Relaxed point defects in BaSn2S3 (P21/m)

Each is one defect in a periodic cell, named by the atoms that it adds and removes. Nearby atoms may have rearranged, and its site needn't be the most stable one. Unless it was free, the lattice is the bulk crystal's, which may come from another functional.

One interstitial H atom (Ba12HS36Sn24, charge +1), loosely relaxed in r2SCAN+rVV10:
73
Lattice="3.9083 0 11.6356 12.3237 0 0.0153 0 13.5216 0" pbc="T T T"
S 1.449 8.204 0.604
S 7.632 8.203 0.574
S 1.486 12.034 0.579
S 7.643 12.041 0.592
S 1.42 3.366 0.775
S 7.532 3.367 0.803
Sn 4.966 3.388 1.169
Sn 11.276 3.019 1.363
Ba 4.597 7.806 1.479
Ba 4.611 12.433 1.474
Ba 10.757 12.406 1.495
Ba 10.738 7.857 1.587
Sn 1.921 10.122 2.398
Sn 8.051 10.115 2.41
Sn 8.427 1.498 2.625
Sn 2.386 1.568 2.61
Sn 8.459 5.191 2.59
Sn 2.306 5.236 2.66
S 12.216 1.135 3.243
S 6.062 5.675 3.347
S 5.777 10.118 3.292
S 6.042 1.053 3.354
S 12.209 5.659 3.369
S 11.984 10.197 3.351
S 8.859 3.363 4.35
S 2.678 3.379 4.401
S 2.776 7.669 4.497
S 8.946 7.707 4.491
S 2.765 12.612 4.461
S 8.935 12.562 4.476
Sn 6.511 7.443 5.197
Sn 6.513 12.819 5.212
Sn 12.691 12.827 5.197
Sn 12.674 7.395 5.25
Ba 5.845 3.375 5.526
Ba 11.969 3.366 5.536
Ba 4.229 10.116 6.085
Ba 10.373 10.119 6.09
Sn 3.604 0.683 6.41
Sn 9.736 0.683 6.408
Sn 3.536 6.023 6.438
Sn 9.689 6.044 6.413
S 7.31 0.954 7.124
S 7.267 5.778 7.138
S 13.501 1.002 7.172
S 13.427 5.71 7.156
S 7.373 10.142 7.214
S 13.538 10.248 7.183
S 4.029 12.44 8.245
S 10.188 12.441 8.242
S 10.447 3.319 8.341
S 3.933 7.803 8.287
S 10.157 7.826 8.251
S 4.267 3.361 8.36
Sn 7.76 8.324 8.979
Sn 13.831 8.437 8.967
Sn 7.78 11.988 8.973
Sn 13.947 12.037 9.007
Sn 14.289 3.182 9.144
Sn 8.168 3.349 9.215
H 15.012 6.02 9.814
Ba 5.484 1.021 10.131
Ba 5.557 5.705 10.128
Ba 11.614 5.69 10.085
Ba 11.569 1.012 10.188
Sn 5.11 10.104 10.45
Sn 11.265 10.118 10.455
S 8.694 10.135 10.788
S 14.843 10.134 10.797
S 8.613 5.29 11.032
S 14.718 5.424 11.018
S 8.566 1.435 11.054
S 14.764 1.352 11.052

One interstitial H atom (Ba12HS36Sn24, charge -1), relaxed in r2SCAN+rVV10:
73
Lattice="3.9083 0 11.6356 12.3237 0 0.0153 0 13.5216 0" pbc="T T T"
S 7.598 8.256 0.513
S 1.461 8.222 0.638
S 1.419 12.069 0.612
S 7.629 12.067 0.606
S 7.511 3.355 0.82
S 1.345 3.38 0.852
Sn 4.918 3.459 1.136
Sn 11.099 3.393 1.213
Ba 4.558 12.592 1.298
Ba 10.708 7.804 1.548
Ba 10.681 12.429 1.541
Ba 4.627 7.865 1.619
Sn 1.876 10.165 2.452
Sn 8.439 5.142 2.631
Sn 7.867 9.954 2.582
Sn 2.249 1.507 2.688
Sn 8.391 1.49 2.662
Sn 2.309 5.181 2.662
H 6.852 8.342 3.189
S 5.969 1.104 3.347
S 11.896 10.136 3.32
S 12.155 1.069 3.405
S 6.025 5.552 3.366
S 12.227 5.689 3.404
S 5.619 10.718 3.399
S 2.649 3.349 4.437
S 8.821 3.341 4.412
S 2.819 7.726 4.522
S 2.697 12.586 4.548
S 9.108 7.582 4.588
S 8.85 12.612 4.55
Sn 6.586 7.542 4.952
Sn 6.374 12.783 5.091
Sn 12.697 7.465 5.245
Sn 12.602 12.874 5.299
Ba 5.814 3.366 5.595
Ba 11.951 3.381 5.586
Ba 10.37 10.135 6.11
Ba 4.201 10.123 6.168
Sn 3.564 6.032 6.45
Sn 3.537 0.673 6.46
Sn 9.649 0.719 6.475
Sn 9.697 5.979 6.531
S 13.418 0.977 7.206
S 7.281 5.774 7.2
S 13.446 5.785 7.176
S 7.361 10.137 7.215
S 7.308 1.098 7.298
S 13.532 10.123 7.269
S 4.005 7.805 8.295
S 10.175 7.842 8.294
S 3.981 12.444 8.313
S 10.131 12.445 8.285
S 4.256 3.396 8.389
S 10.435 3.362 8.401
Sn 7.752 8.264 8.959
Sn 13.912 8.281 9.029
Sn 7.727 11.965 8.986
Sn 8.092 3.388 9.113
Sn 13.907 11.951 9.054
Sn 14.294 3.401 9.269
Ba 11.596 1.038 10.169
Ba 5.427 1.063 10.165
Ba 5.503 5.707 10.179
Ba 11.604 5.706 10.168
Sn 5.104 10.117 10.495
Sn 11.239 10.208 10.46
S 8.659 10.131 10.812
S 14.843 10.116 10.844
S 8.543 1.525 11.008
S 14.713 1.455 11.093
S 14.752 5.318 11.083
S 8.592 5.411 11.092

One interstitial H atom (Ba12HS36Sn24, atomic moments summing to 0.5 μB), loosely relaxed in r2SCAN+rVV10:
73
Lattice="3.9083 0 11.6356 12.3237 0 0.0153 0 13.5216 0" pbc="T T T"
S 1.46 8.214 0.6
S 7.632 8.217 0.599
S 1.491 12.066 0.598
S 7.65 12.069 0.587
S 1.394 3.405 0.836
S 7.583 3.37 0.82
Sn 4.979 3.407 1.195
Sn 11.135 3.363 1.212
Ba 4.599 7.822 1.491
Ba 10.74 7.81 1.519
Ba 10.762 12.429 1.471
Ba 4.617 12.465 1.482
Sn 1.908 10.139 2.416
Sn 8.064 10.133 2.422
Sn 2.603 1.758 2.548
Sn 8.426 1.521 2.623
Sn 8.47 5.189 2.64
Sn 2.29 5.324 2.68
S 5.781 10.144 3.291
S 11.946 10.139 3.309
S 6.034 1.072 3.382
S 12.156 1.057 3.372
S 6.062 5.688 3.37
S 12.202 5.71 3.404
H 10.8 0.976 3.748
S 8.839 3.361 4.41
S 2.69 3.487 4.433
S 2.784 7.705 4.499
S 8.954 7.735 4.497
S 2.757 12.541 4.499
S 8.908 12.553 4.521
Sn 6.522 7.471 5.208
Sn 6.483 12.843 5.239
Sn 12.677 7.477 5.255
Sn 12.69 12.785 5.265
Ba 5.834 3.385 5.556
Ba 11.998 3.398 5.575
Ba 4.24 10.134 6.1
Ba 10.384 10.138 6.11
Sn 3.567 0.666 6.395
Sn 9.709 0.675 6.442
Sn 9.7 6.058 6.429
Sn 3.551 6.047 6.452
S 13.457 0.943 7.145
S 7.273 5.808 7.142
S 7.283 0.952 7.157
S 13.438 5.794 7.172
S 7.38 10.143 7.239
S 13.551 10.157 7.246
S 4.003 7.84 8.286
S 10.169 7.829 8.276
S 10.173 12.441 8.288
S 4.023 12.457 8.267
S 4.284 3.387 8.357
S 10.452 3.397 8.354
Sn 7.762 8.308 9.004
Sn 13.924 8.333 9.022
Sn 7.762 11.986 9.003
Sn 13.946 12.004 9.014
Sn 8.168 3.402 9.234
Sn 14.33 3.387 9.259
Ba 11.62 1.065 10.146
Ba 5.489 5.71 10.147
Ba 11.652 5.709 10.146
Ba 5.46 1.067 10.163
Sn 5.121 10.13 10.466
Sn 11.27 10.131 10.461
S 8.697 10.137 10.815
S 14.865 10.141 10.824
S 8.599 5.327 11.033
S 14.747 1.444 11.069
S 8.595 1.478 11.051
S 14.777 5.287 11.082

One interstitial Ag atom (AgBa12S36Sn24, charge +1), loosely relaxed in r2SCAN+rVV10:
73
Lattice="3.9083 0 11.6356 12.3237 0 0.0153 0 13.5216 0" pbc="T T T"
S 1.43 8.217 0.55
S 7.61 8.207 0.611
S 7.677 12.071 0.586
S 1.516 12.475 0.728
S 1.309 3.228 0.828
S 7.53 3.385 0.828
Sn 4.97 3.433 1.036
Sn 11.063 3.375 1.119
Ba 4.569 7.812 1.495
Ba 10.741 7.839 1.473
Ba 4.714 12.462 1.502
Ba 10.733 12.481 1.483
Sn 1.868 1.024 2.266
Sn 1.903 10.194 2.344
Sn 8.071 10.127 2.407
Sn 8.552 1.654 2.633
Sn 2.232 5.224 2.617
Sn 8.446 5.312 2.682
Ag 4.031 2.227 3.335
S 5.795 10.127 3.304
S 11.967 10.18 3.277
S 6.038 5.69 3.435
S 12.159 5.69 3.353
S 6.179 1.014 3.453
S 12.041 1.043 3.474
S 8.926 3.461 4.416
S 2.785 7.742 4.364
S 8.963 7.708 4.482
S 2.697 12.442 4.486
S 8.934 12.534 4.524
S 2.742 3.818 4.685
Sn 6.523 7.501 5.231
Sn 12.69 7.511 5.151
Sn 6.547 12.769 5.322
Sn 12.637 12.779 5.303
Ba 12.03 3.429 5.589
Ba 6.058 3.405 5.709
Ba 4.208 10.093 6.073
Ba 10.367 10.125 6.108
Sn 3.518 5.964 6.243
Sn 3.544 0.621 6.329
Sn 9.755 0.621 6.444
Sn 9.745 6.093 6.446
S 13.473 0.98 7.112
S 7.333 0.923 7.191
S 7.322 5.886 7.197
S 13.479 5.956 7.173
S 13.524 10.086 7.231
S 7.362 10.132 7.288
S 3.983 12.401 8.21
S 4.251 3.448 8.27
S 10.469 3.401 8.348
S 10.209 7.853 8.307
S 10.182 12.407 8.304
S 4.087 8.007 8.459
Sn 7.806 8.287 9.024
Sn 13.912 8.273 8.999
Sn 13.906 11.958 8.99
Sn 8.167 3.387 9.148
Sn 7.78 11.95 9.083
Sn 14.3 3.396 9.175
Ba 5.417 1.065 9.974
Ba 11.601 1.044 10.135
Ba 5.463 5.687 10.14
Ba 11.661 5.715 10.169
Sn 4.954 9.885 10.22
Sn 11.283 10.121 10.46
S 8.716 10.143 10.851
S 14.806 10.215 10.856
S 8.536 1.485 11.004
S 14.702 1.461 10.972
S 8.599 5.321 10.99
S 14.763 5.298 11.037

One interstitial Ag atom (AgBa12S36Sn24, charge +3), loosely relaxed in r2SCAN+rVV10:
73
Lattice="3.9083 0 11.6356 12.3237 0 0.0153 0 13.5216 0" pbc="T T T"
S 7.66 8.205 0.564
S 7.709 12.016 0.569
S 1.391 3.425 0.83
S 7.583 3.425 0.822
S 1.602 8.389 0.791
S 1.578 11.937 0.803
Sn 5.017 3.398 1.211
Sn 11.13 3.447 1.181
Ba 4.738 12.448 1.337
Ba 4.685 7.78 1.407
Ba 10.722 7.793 1.388
Ba 10.734 12.505 1.496
Sn 8.009 10.098 2.432
Sn 8.609 1.715 2.598
Sn 2.288 1.758 2.645
Sn 2.276 5.371 2.622
Sn 1.579 10.139 2.636
Sn 8.467 5.349 2.671
S 6.192 1.019 3.274
S 12.18 5.754 3.34
S 5.688 10.123 3.251
S 11.631 10.085 3.326
S 12.266 1.097 3.389
S 6.048 5.742 3.355
S 2.585 11.92 4.196
S 2.694 8.015 4.306
Ag 4.057 0.359 4.38
S 8.873 3.487 4.404
S 2.655 3.581 4.406
S 8.932 7.718 4.501
S 9.062 12.535 4.482
Sn 6.502 7.505 5.205
Sn 12.591 7.517 5.178
Sn 6.68 12.741 5.198
Sn 12.626 12.827 5.195
Ba 5.879 3.403 5.418
Ba 11.987 3.437 5.547
Ba 10.372 10.135 6.218
Ba 4.323 10.199 6.203
Sn 3.503 6.248 6.308
Sn 9.728 0.719 6.431
Sn 9.644 6.033 6.448
Sn 3.5 0.945 6.909
S 7.266 0.927 7.105
S 7.196 5.785 7.121
S 13.446 5.921 7.085
S 13.374 0.93 7.164
S 13.604 10.136 7.259
S 7.387 10.182 7.269
S 4.229 3.084 8.203
S 10.447 3.341 8.341
S 4.024 7.825 8.277
S 10.129 7.791 8.29
S 10.187 12.504 8.284
S 4.021 12.544 8.405
Sn 7.761 8.35 9.023
Sn 13.924 8.296 9
Sn 7.799 12.036 9
Sn 13.883 11.921 9.073
Sn 8.181 3.34 9.229
Sn 14.283 3.356 9.277
Ba 5.564 5.65 10.007
Ba 11.635 5.705 10.117
Ba 11.591 1.044 10.199
Ba 5.511 1.027 10.317
Sn 11.306 10.106 10.436
Sn 5.161 10.177 10.517
S 8.734 10.137 10.775
S 14.908 10.154 10.835
S 8.615 5.257 11.037
S 14.875 5.269 10.95
S 8.588 1.473 11.079
S 14.743 1.494 11.064

One interstitial Ag atom (AgBa12S36Sn24, charge -1), loosely relaxed in r2SCAN+rVV10:
73
Lattice="3.9083 0 11.6356 12.3237 0 0.0153 0 13.5216 0" pbc="T T T"
S 1.522 12.11 0.49
S 1.479 8.258 0.62
S 7.697 8.27 0.612
S 7.731 12.098 0.571
S 1.419 3.371 0.783
S 7.557 3.392 0.823
Sn 11.19 3.395 1.217
Sn 4.984 3.458 1.162
Ba 4.666 12.592 1.434
Ba 10.816 12.55 1.44
Ba 4.665 7.889 1.459
Ba 10.813 7.856 1.633
Sn 1.993 10.247 2.294
Sn 8.107 10.218 2.402
Sn 8.48 1.606 2.606
Sn 2.359 1.672 2.573
Sn 8.522 5.286 2.706
Sn 2.368 5.408 2.789
S 5.813 10.319 3.221
S 12.3 1.068 3.347
S 6.089 5.705 3.34
S 12.029 10.347 3.293
S 6.094 1.142 3.391
S 12.233 5.579 3.383
S 2.765 3.434 4.408
S 8.896 3.412 4.42
S 3.108 7.637 4.398
S 9.054 7.527 4.549
S 2.821 12.535 4.48
S 8.965 12.554 4.516
Ag 13.378 8.926 4.918
Sn 6.548 7.623 5.082
Sn 12.709 12.813 5.187
Sn 6.539 12.895 5.214
Ba 12.076 3.272 5.557
Ba 5.884 3.478 5.602
Sn 11.922 6.847 5.653
Ba 4.295 10.147 6.063
Ba 10.348 10.096 6.135
Sn 3.631 0.667 6.369
Sn 9.768 0.661 6.417
Sn 3.547 6.045 6.454
Sn 9.436 5.642 6.617
S 7.357 1.018 7.129
S 13.547 0.918 7.176
S 6.713 6.205 7.227
S 7.383 10.119 7.23
S 13.548 10.278 7.227
S 13.48 5.615 7.286
S 10.081 7.677 8.243
S 4.103 12.452 8.247
S 3.92 7.885 8.279
S 10.206 12.444 8.276
S 4.322 3.381 8.379
S 10.641 3.368 8.426
Sn 7.666 8.184 8.897
Sn 13.872 8.414 8.984
Sn 7.806 11.931 9.033
Sn 14.019 12.13 8.985
Sn 8.278 3.454 9.149
Sn 14.349 3.396 9.251
Ba 5.507 1.081 10.11
Ba 11.666 1.066 10.188
Ba 5.437 5.719 10.196
Ba 11.701 5.753 10.191
Sn 5.089 10.101 10.398
Sn 11.256 10.149 10.44
S 14.851 10.14 10.834
S 8.719 10.215 10.851
S 8.597 1.533 10.974
S 8.632 5.346 11.023
S 14.796 1.434 11.058
S 14.78 5.335 11.108

One interstitial Ag atom (AgBa12S36Sn24, atomic moments summing to 0.6 μB), loosely relaxed in r2SCAN+rVV10:
73
Lattice="3.9083 0 11.6356 12.3237 0 0.0153 0 13.5216 0" pbc="T T T"
S 1.492 12.013 0.508
S 1.443 8.172 0.569
S 7.616 8.226 0.606
S 7.655 12.089 0.597
S 7.521 3.407 0.839
S 1.313 3.503 0.815
Sn 4.931 3.469 1.122
Sn 11.063 3.464 1.112
Ba 10.776 12.477 1.445
Ba 4.576 7.838 1.511
Ba 10.742 7.845 1.494
Ba 4.632 12.477 1.495
Sn 1.778 1.189 1.949
Sn 1.898 10.132 2.357
Sn 8.065 10.151 2.414
Sn 8.56 1.645 2.631
Sn 2.3 5.297 2.71
Sn 8.454 5.282 2.653
S 5.789 10.166 3.306
S 11.949 10.177 3.281
S 6.157 1.03 3.415
S 12.072 1.067 3.416
Ag 3.867 2.016 3.399
S 6.055 5.705 3.406
S 12.194 5.739 3.38
S 8.905 3.456 4.414
S 8.968 7.736 4.487
S 2.801 7.75 4.463
S 2.734 12.448 4.46
S 8.938 12.563 4.505
S 2.745 3.79 4.69
Sn 6.527 7.495 5.231
Sn 12.704 7.499 5.221
Sn 12.67 12.809 5.225
Sn 6.542 12.799 5.286
Ba 12.044 3.424 5.556
Ba 5.98 3.43 5.658
Ba 4.221 10.122 6.109
Ba 10.402 10.16 6.099
Sn 3.544 0.631 6.313
Sn 9.752 0.663 6.431
Sn 3.567 6.027 6.364
Sn 9.751 6.115 6.433
S 13.479 0.969 7.109
S 7.324 0.95 7.17
S 7.327 5.869 7.17
S 13.465 5.878 7.179
S 13.526 10.141 7.238
S 7.396 10.172 7.237
S 4.005 12.442 8.231
S 4.274 3.437 8.302
S 4.009 7.898 8.325
S 10.19 7.884 8.289
S 10.197 12.451 8.294
S 10.471 3.399 8.352
Sn 7.777 8.348 9.009
Sn 13.926 8.303 8.997
Sn 7.788 11.991 9.03
Sn 13.93 11.982 8.992
Sn 8.172 3.418 9.184
Sn 14.304 3.414 9.155
Ba 5.415 1.076 10.045
Ba 5.471 5.74 10.104
Ba 11.643 5.743 10.141
Ba 11.603 1.07 10.162
Sn 5.061 10.022 10.382
Sn 11.283 10.14 10.465
S 8.708 10.162 10.83
S 14.836 10.169 10.827
S 8.54 1.513 11.042
S 14.714 1.504 11.013
S 14.734 5.346 10.996
S 8.599 5.352 10.998

One interstitial O atom (Ba12OS36Sn24, charge -2), loosely relaxed in r2SCAN+rVV10:
73
Lattice="3.9083 0 11.6356 12.3237 0 0.0153 0 13.5216 0" pbc="T T T"
S 1.479 8.163 0.576
S 7.627 8.203 0.607
S 1.479 12.043 0.554
S 7.581 12.045 0.652
S 7.518 3.41 0.838
S 1.395 3.493 0.771
Sn 4.93 3.432 1.184
Sn 11.176 3.404 1.212
Ba 10.747 12.382 1.363
Ba 10.749 7.748 1.533
Ba 4.589 7.845 1.486
Ba 4.529 12.482 1.581
Sn 1.903 10.116 2.425
Sn 2.263 5.405 2.48
Sn 8.051 10.103 2.451
Sn 8.487 5.149 2.617
Sn 8.462 1.459 2.68
Sn 2.192 1.602 2.912
S 11.939 1.171 2.984
S 5.774 10.114 3.337
S 11.925 10.118 3.268
S 6.022 1.075 3.398
S 6.09 5.707 3.371
S 12.214 5.701 3.408
S 2.823 3.779 4.293
S 8.867 3.334 4.406
S 2.799 7.782 4.489
S 8.981 7.78 4.528
S 2.779 12.194 4.477
S 8.924 12.603 4.495
O 13.933 1.304 4.986
Sn 12.71 13.095 5.069
Sn 6.546 7.463 5.214
Sn 12.703 7.478 5.238
Sn 6.489 12.858 5.268
Ba 12.184 3.272 5.532
Ba 5.825 3.378 5.543
Ba 10.483 10.212 6.103
Ba 4.277 10.117 6.214
Sn 3.283 0.694 6.254
Sn 9.748 0.72 6.431
Sn 3.537 6.03 6.359
Sn 9.739 6.06 6.409
S 7.31 5.772 7.135
S 13.44 5.776 7.111
S 7.299 0.983 7.164
S 7.451 10.174 7.23
S 13.55 10.186 7.31
S 13.416 0.718 7.638
S 10.45 3.336 8.344
S 4.26 3.396 8.317
S 3.978 7.795 8.269
S 10.19 7.853 8.258
S 10.183 12.494 8.294
S 4.051 12.384 8.374
Sn 13.925 8.325 9.041
Sn 7.79 8.353 9.01
Sn 7.777 12.012 9.009
Sn 13.974 12.036 9.078
Sn 8.163 3.394 9.226
Sn 14.304 3.377 9.242
Ba 5.471 5.726 10.096
Ba 11.667 5.702 10.106
Ba 5.406 1.078 10.156
Ba 11.589 1.049 10.267
Sn 5.083 10.105 10.43
Sn 11.292 10.147 10.483
S 8.703 10.164 10.824
S 14.883 9.946 10.911
S 8.619 5.333 11.002
S 14.747 5.349 10.998
S 8.532 1.46 11.091
S 14.727 1.51 11.076

One interstitial O atom (Ba12OS36Sn24), loosely relaxed in r2SCAN+rVV10:
73
Lattice="3.9083 0 11.6356 12.3237 0 0.0153 0 13.5216 0" pbc="T T T"
S 1.453 8.212 0.483
S 1.476 12.065 0.471
S 7.646 8.221 0.594
S 7.678 12.049 0.592
S 1.384 3.373 0.793
S 7.516 3.377 0.846
Sn 4.936 3.388 1.186
Sn 11.146 3.392 1.176
Ba 10.738 7.741 1.505
Ba 10.769 12.533 1.487
Ba 4.598 7.977 1.636
Ba 4.63 12.293 1.63
Sn 1.581 10.144 1.963
Sn 8.287 10.127 2.341
O 3.419 10.149 2.549
Sn 2.321 1.527 2.635
Sn 2.333 5.203 2.632
Sn 8.441 5.2 2.649
Sn 8.434 1.535 2.651
S 11.976 10.145 3.313
S 6.056 1.041 3.394
S 12.216 1.102 3.378
S 6.065 5.717 3.397
S 12.226 5.654 3.376
S 6.192 10.13 3.485
S 2.702 3.377 4.415
S 8.861 3.374 4.405
S 2.777 7.573 4.498
S 9.017 7.709 4.502
S 8.991 12.568 4.503
S 2.752 12.701 4.506
Sn 12.678 7.403 5.244
Sn 6.578 7.533 5.21
Sn 6.555 12.774 5.218
Sn 12.661 12.904 5.258
Ba 5.87 3.378 5.544
Ba 12.005 3.378 5.566
Ba 4.096 10.139 5.808
Ba 10.398 10.138 6.125
Sn 3.587 0.698 6.435
Sn 9.746 0.696 6.435
Sn 3.558 6.029 6.428
Sn 9.724 6.03 6.442
S 7.331 0.95 7.144
S 13.485 0.989 7.197
S 7.31 5.799 7.15
S 13.451 5.778 7.191
S 7.382 10.137 7.242
S 13.518 10.141 7.207
S 4.014 7.932 8.248
S 4.022 12.343 8.247
S 4.267 3.367 8.34
S 10.203 7.815 8.274
S 10.212 12.455 8.276
S 10.46 3.374 8.376
Sn 7.808 8.303 9.003
Sn 13.894 8.31 8.972
Sn 7.817 11.985 9.005
Sn 13.91 11.986 8.974
Sn 14.303 3.378 9.23
Sn 8.177 3.388 9.254
Ba 5.48 1.061 10.092
Ba 5.499 5.69 10.076
Sn 4.96 10.116 10.081
Ba 11.602 1.057 10.192
Ba 11.638 5.698 10.176
Sn 11.296 10.127 10.451
S 8.731 10.139 10.779
S 14.821 10.137 10.81
S 14.753 1.444 11.04
S 14.789 5.319 11.033
S 8.565 1.447 11.074
S 8.591 5.31 11.07

One interstitial O atom (Ba12OS36Sn24, charge -1, atomic moments summing to 0.7 μB), loosely relaxed in r2SCAN+rVV10:
73
Lattice="3.9083 0 11.6356 12.3237 0 0.0153 0 13.5216 0" pbc="T T T"
S 7.624 12.081 0.534
S 1.398 8.108 0.582
S 7.58 8.216 0.561
S 1.362 11.846 0.586
S 7.478 3.359 0.823
S 1.291 3.546 0.942
Sn 4.783 3.175 1.07
Sn 11.068 3.468 1.203
O 3.003 0.943 1.336
Ba 4.56 12.471 1.377
Ba 4.549 7.798 1.451
Ba 10.676 7.791 1.515
Ba 10.699 12.405 1.511
Sn 1.859 10.061 2.414
Sn 7.997 10.125 2.39
Sn 8.408 1.547 2.592
Sn 8.383 5.177 2.584
Sn 2.27 5.317 2.627
Sn 2.223 1.499 3.045
S 5.724 10.137 3.268
S 11.9 10.073 3.333
S 12.064 1.007 3.376
S 6.007 1.078 3.351
S 6.002 5.694 3.357
S 12.194 5.779 3.414
S 8.81 3.387 4.378
S 2.72 12.594 4.418
S 8.904 7.802 4.454
S 8.907 12.506 4.468
S 2.739 3.686 4.552
S 2.767 7.772 4.555
Sn 6.475 7.485 5.164
Sn 6.471 12.838 5.165
Sn 12.654 7.493 5.274
Sn 12.65 12.817 5.258
Ba 11.968 3.409 5.49
Ba 5.85 3.397 5.553
Ba 10.372 10.145 6.122
Ba 4.221 10.187 6.117
Sn 9.695 0.641 6.362
Sn 3.498 6.04 6.363
Sn 9.684 6.1 6.362
Sn 3.609 0.759 6.572
S 7.284 0.904 7.11
S 13.453 0.987 7.127
S 7.26 5.845 7.089
S 13.419 5.776 7.175
S 7.35 10.18 7.218
S 13.543 10.188 7.239
S 10.492 3.48 8.241
S 3.966 7.846 8.266
S 10.127 7.827 8.256
S 10.152 12.456 8.259
S 4.323 3.173 8.399
S 4.049 12.508 8.355
Sn 7.717 8.337 8.978
Sn 13.893 8.296 8.974
Sn 7.726 12.04 8.961
Sn 13.966 11.963 9.043
Sn 8.183 3.431 9.086
Sn 14.349 3.37 9.243
Ba 11.686 1.094 10.044
Ba 5.451 5.665 10.069
Ba 11.591 5.702 10.142
Sn 5.053 10.003 10.437
Sn 11.226 10.141 10.425
Ba 5.544 1.041 10.634
S 8.733 1.491 10.755
S 8.66 10.121 10.777
S 14.798 10.092 10.815
S 8.537 5.272 10.998
S 14.721 5.327 10.998
S 14.722 1.483 11.148

One interstitial Cu atom (Ba12CuS36Sn24, charge +1), loosely relaxed in r2SCAN+rVV10:
73
Lattice="3.9083 0 11.6356 12.3237 0 0.0153 0 13.5216 0" pbc="T T T"
S 7.672 8.243 0.588
S 1.515 12.127 0.571
S 7.698 12.082 0.58
S 1.542 8.174 0.703
S 1.442 3.318 0.814
S 7.577 3.391 0.823
Sn 5.065 3.347 1.077
Sn 11.19 3.462 1.229
Ba 4.691 12.455 1.439
Ba 10.74 7.849 1.539
Ba 4.684 7.86 1.487
Ba 10.793 12.488 1.467
Sn 8.102 10.166 2.422
Sn 2.791 4.742 2.492
Sn 1.955 10.225 2.472
Sn 2.274 1.263 2.697
Sn 8.484 1.537 2.666
Sn 8.495 5.254 2.686
Cu 1.59 7.018 2.681
S 6.058 1.095 3.348
S 5.821 10.18 3.303
S 11.976 10.214 3.32
S 12.186 1.027 3.404
S 6.069 5.697 3.385
S 12.209 5.74 3.385
S 2.729 3.168 4.419
S 8.867 3.396 4.424
S 8.941 7.719 4.5
S 2.766 7.875 4.477
S 2.771 12.591 4.523
S 8.938 12.597 4.498
Sn 6.517 7.476 5.226
Sn 6.516 12.868 5.215
Sn 12.634 7.488 5.291
Sn 12.653 12.832 5.291
Ba 5.863 3.375 5.548
Ba 12.023 3.397 5.517
Ba 4.277 10.174 6.111
Ba 10.375 10.162 6.11
Sn 9.746 0.708 6.432
Sn 3.529 6.059 6.394
Sn 9.707 6.05 6.441
Sn 3.592 0.684 6.475
S 13.441 5.804 7.143
S 7.322 0.976 7.155
S 13.493 0.971 7.196
S 7.277 5.8 7.159
S 13.571 10.178 7.242
S 7.384 10.162 7.263
S 4.03 7.819 8.227
S 10.473 3.412 8.322
S 4.293 3.454 8.325
S 10.181 7.84 8.273
S 4.058 12.418 8.335
S 10.207 12.474 8.283
Sn 7.788 8.33 9.023
Sn 13.96 8.335 8.996
Sn 7.815 12.011 9.001
Sn 13.953 11.988 9.025
Sn 8.181 3.434 9.155
Sn 14.356 3.428 9.275
Ba 5.49 1.097 10.109
Ba 11.67 1.087 10.135
Ba 11.683 5.733 10.137
Ba 5.501 5.74 10.159
Sn 11.311 10.145 10.45
Sn 5.109 10.23 10.464
S 14.884 10.13 10.842
S 8.736 10.156 10.805
S 8.618 1.47 11.024
S 8.641 5.307 11.036
S 14.791 1.521 11.078
S 14.801 5.349 11.086

One interstitial Cu atom (Ba12CuS36Sn24, charge +3, atomic moments summing to 1.4 μB), relaxed in r2SCAN+rVV10:
73
Lattice="3.9083 0 11.6356 12.3237 0 0.0153 0 13.5216 0" pbc="T T T"
S 1.502 8.189 0.568
S 7.671 8.248 0.641
S 1.493 12.044 0.618
S 7.67 12.031 0.658
S 1.325 3.446 0.77
S 7.548 3.42 0.834
Sn 11.052 3.429 1.14
Sn 4.988 3.445 1.194
Ba 4.6 7.832 1.471
Ba 10.8 7.778 1.47
Ba 4.608 12.435 1.468
Ba 10.768 12.437 1.493
Sn 2.011 1.522 2.379
Sn 1.881 10.112 2.414
Sn 8.021 10.126 2.475
Sn 8.477 1.654 2.645
Sn 2.356 5.193 2.621
Sn 8.472 5.296 2.661
S 5.74 10.132 3.322
S 11.92 10.086 3.283
S 5.984 1.037 3.441
S 12.107 1.064 3.4
S 6.063 5.738 3.368
S 12.283 5.659 3.374
Cu 3.818 1.197 4.275
S 2.708 3.247 4.364
S 8.87 3.449 4.418
S 2.885 12.615 4.45
S 2.838 7.709 4.482
S 8.986 7.721 4.482
S 9.012 12.593 4.49
Sn 6.552 7.521 5.199
Sn 12.715 7.455 5.197
Sn 6.605 12.765 5.226
Sn 12.769 12.806 5.201
Ba 11.995 3.402 5.553
Ba 5.948 3.487 5.562
Ba 4.242 10.156 6.124
Ba 10.439 10.152 6.106
Sn 3.536 6.086 6.41
Sn 9.665 0.706 6.473
Sn 9.714 6.092 6.456
Sn 3.495 0.903 6.819
S 7.224 0.935 7.147
S 13.375 0.953 7.175
S 13.447 5.788 7.16
S 7.282 5.864 7.166
S 7.413 10.16 7.223
S 13.572 10.158 7.233
S 4.202 3.098 8.236
S 4.016 7.843 8.259
S 10.194 7.859 8.282
S 4.028 12.505 8.299
S 10.193 12.482 8.264
S 10.481 3.335 8.361
Sn 7.783 8.33 8.991
Sn 13.922 8.295 8.977
Sn 7.799 11.968 9.019
Sn 13.898 11.929 9.054
Sn 8.208 3.367 9.231
Sn 14.247 3.343 9.251
Ba 5.511 5.704 10.03
Ba 11.638 5.724 10.131
Ba 5.498 0.999 10.222
Ba 11.596 1.022 10.225
Sn 5.115 10.11 10.458
Sn 11.295 10.136 10.483
S 8.726 10.145 10.806
S 14.87 10.123 10.81
S 14.803 5.275 10.947
S 8.594 5.299 11.013
S 8.563 1.489 11.087
S 14.727 1.456 11.074
